Relaxed structures: Fm-3m MgS(100) on I-43d Sc4C3(100)

4 cells of MgS(100) on 1 of Sc4C3(100), with [01-1] along [001]; the film is strained by −1.8% and −1.8% in the plane and +1.3% along its normal. The learned potential PET-MAD placed the film on the substrate, for up to three pairs of terminations. DFT then relaxed up to 6 Å on each side of the interface, with the rest of the substrate held and the rest of the film rigid, and the same atoms of each slab alone.

The interface (39 C, 28 Mg, 28 S and 52 Sc atoms), relaxed in r2SCAN+rVV10:
147
Lattice="7.1939 0 0 0 7.1939 0 0 0 56" pbc="T T F"
Sc 4.596 5.799 7.47
Sc 6.258 2.552 7.939
C 6.369 4.834 8.013
C 5.186 0.572 8.349
Sc 0.075 6.89 8.617
Sc 3.023 0.51 8.966
C 0.979 1.895 8.972
C 2.951 5.465 9.14
Sc 3.402 3.326 9.574
Sc 0.572 4.153 9.604
C 5.487 3.534 10.347
Sc 5.117 5.691 10.484
Sc 5.674 1.403 10.649
C 0.059 6.432 10.85
C 3.502 1.034 11.023
Sc 1.334 1.522 11.261
Sc 2.224 5.861 11.334
C 1.806 3.689 11.732
Sc 3.946 3.263 12.401
Sc 6.796 3.943 12.385
C 4.542 5.431 12.719
C 6.366 1.784 12.799
Sc 3.958 0.361 13.104
Sc 6.833 6.833 13.104
C 1.798 0 13.642
Sc 1.437 2.16 14.18
Sc 2.16 5.034 14.18
C 3.597 2.698 14.541
C 0 4.496 14.541
Sc 5.757 2.16 14.902
Sc 5.034 5.034 14.902
C 5.395 0 15.44
Sc 3.236 0.361 15.978
Sc 0.361 6.833 15.978
C 0.899 1.798 16.34
C 2.698 5.395 16.34
Sc 3.236 3.236 16.701
Sc 0.361 3.958 16.701
C 5.395 3.597 17.239
Sc 5.757 1.437 17.777
Sc 5.034 5.757 17.777
C 3.597 0.899 18.138
C 0 6.295 18.138
Sc 1.437 1.437 18.499
Sc 2.16 5.757 18.499
C 1.798 3.597 19.037
Sc 3.958 3.236 19.575
Sc 6.833 3.958 19.575
C 6.295 1.798 19.936
C 4.496 5.395 19.936
Sc 3.958 0.361 20.298
Sc 6.833 6.833 20.298
C 1.798 0 20.836
Sc 1.437 2.16 21.374
Sc 2.16 5.034 21.374
C 3.597 2.698 21.735
C 0 4.496 21.735
Sc 5.757 2.16 22.096
Sc 5.034 5.034 22.096
C 5.395 0 22.634
Sc 3.236 0.361 23.172
Sc 0.361 6.833 23.172
C 0.899 1.798 23.533
C 2.698 5.395 23.533
Sc 3.236 3.236 23.895
Sc 0.361 3.958 23.895
C 5.395 3.597 24.433
Sc 5.757 1.437 24.971
Sc 5.034 5.757 24.971
C 3.608 0.903 25.308
C 7.183 6.331 25.346
Sc 1.467 1.4 25.678
Sc 2.127 5.727 25.7
C 1.73 3.577 26.294
Sc 3.92 3.2 26.806
Sc 6.716 3.994 26.778
C 4.463 5.359 27.096
C 6.13 1.816 27.191
Sc 4.032 0.317 27.446
Sc 6.825 6.913 27.56
C 1.855 0.192 27.863
Sc 1.372 2.405 28.393
Sc 1.981 5.191 28.584
C 3.494 2.841 29.024
C 7.105 4.448 28.979
C 1.203 0.163 29.205
Sc 4.819 4.867 29.246
Sc 5.761 2.104 29.414
C 5.02 7.107 29.787
Sc 3.113 0.931 30.218
Sc 7.02 6.25 30.431
Mg 5.045 3.527 32.241
S 6.903 1.634 32.439
Mg 4.989 7.076 32.537
S 3.168 5.301 32.558
S 3.212 1.681 32.69
Mg 1.419 3.493 32.691
S 6.87 5.325 32.805
Mg 1.473 7.094 33.013
Mg 6.796 1.7 35.222
Mg 3.261 5.255 35.212
Mg 3.265 1.707 35.347
S 1.431 3.472 35.294
S 5.037 3.479 35.271
S 5.026 7.09 35.269
Mg 6.805 5.276 35.36
S 1.443 7.096 35.42
S 3.234 1.688 37.943
S 6.831 1.688 37.943
Mg 1.435 3.486 37.943
Mg 5.032 3.486 37.943
S 3.234 5.285 37.943
S 6.831 5.285 37.943
Mg 1.435 7.083 37.943
Mg 5.032 7.083 37.943
Mg 3.234 1.688 40.567
Mg 6.831 1.688 40.567
S 1.435 3.486 40.567
S 5.032 3.486 40.567
Mg 3.234 5.285 40.567
Mg 6.831 5.285 40.567
S 1.435 7.083 40.567
S 5.032 7.083 40.567
S 3.234 1.688 43.191
S 6.831 1.688 43.191
Mg 1.435 3.486 43.191
Mg 5.032 3.486 43.191
S 3.234 5.285 43.191
S 6.831 5.285 43.191
Mg 1.435 7.083 43.191
Mg 5.032 7.083 43.191
S 1.435 3.483 45.782
S 5.032 3.483 45.782
S 1.435 7.08 45.782
S 5.032 7.08 45.782
Mg 3.233 1.686 45.868
Mg 6.83 1.686 45.868
Mg 3.233 5.283 45.868
Mg 6.83 5.283 45.868
Mg 1.433 3.484 48.311
Mg 5.03 3.484 48.311
Mg 1.433 7.081 48.311
Mg 5.03 7.081 48.311
S 3.233 1.684 48.503
S 6.83 1.684 48.503
S 3.233 5.281 48.503
S 6.83 5.281 48.503

The strained slab of Fm-3m MgS(100) alone (28 Mg and 28 S atoms), relaxed in r2SCAN+rVV10:
56
Lattice="7.1939 0 0 0 7.1939 0 0 0 30.24" pbc="T T F"
S 3.108 1.635 7.167
S 6.705 1.635 7.167
S 3.108 5.232 7.167
S 6.705 5.232 7.167
Mg 1.31 3.434 7.364
Mg 4.907 3.434 7.364
Mg 1.31 7.031 7.364
Mg 4.907 7.031 7.364
Mg 3.108 1.636 9.822
Mg 6.705 1.636 9.822
Mg 3.108 5.233 9.822
Mg 6.705 5.233 9.822
S 1.31 3.434 9.889
S 4.907 3.434 9.889
S 1.31 7.031 9.889
S 4.907 7.031 9.889
S 3.109 1.637 12.495
S 6.706 1.637 12.495
Mg 1.311 3.435 12.495
Mg 4.908 3.435 12.495
S 3.109 5.234 12.495
S 6.706 5.234 12.495
Mg 1.311 7.032 12.495
Mg 4.908 7.032 12.495
Mg 3.109 1.637 15.12
Mg 6.706 1.637 15.12
S 1.311 3.435 15.12
S 4.908 3.435 15.12
Mg 3.109 5.234 15.12
Mg 6.706 5.234 15.12
S 1.311 7.032 15.12
S 4.908 7.032 15.12
S 3.109 1.637 17.744
S 6.706 1.637 17.744
Mg 1.311 3.435 17.744
Mg 4.908 3.435 17.744
S 3.109 5.234 17.744
S 6.706 5.234 17.744
Mg 1.311 7.032 17.744
Mg 4.908 7.032 17.744
S 1.31 3.433 20.334
S 4.907 3.433 20.334
S 1.31 7.029 20.334
S 4.907 7.029 20.334
Mg 3.108 1.635 20.421
Mg 6.705 1.635 20.421
Mg 3.108 5.232 20.421
Mg 6.705 5.232 20.421
Mg 1.308 3.433 22.863
Mg 4.905 3.433 22.863
Mg 1.308 7.03 22.863
Mg 4.905 7.03 22.863
S 3.108 1.633 23.056
S 6.705 1.633 23.056
S 3.108 5.23 23.056
S 6.705 5.23 23.056
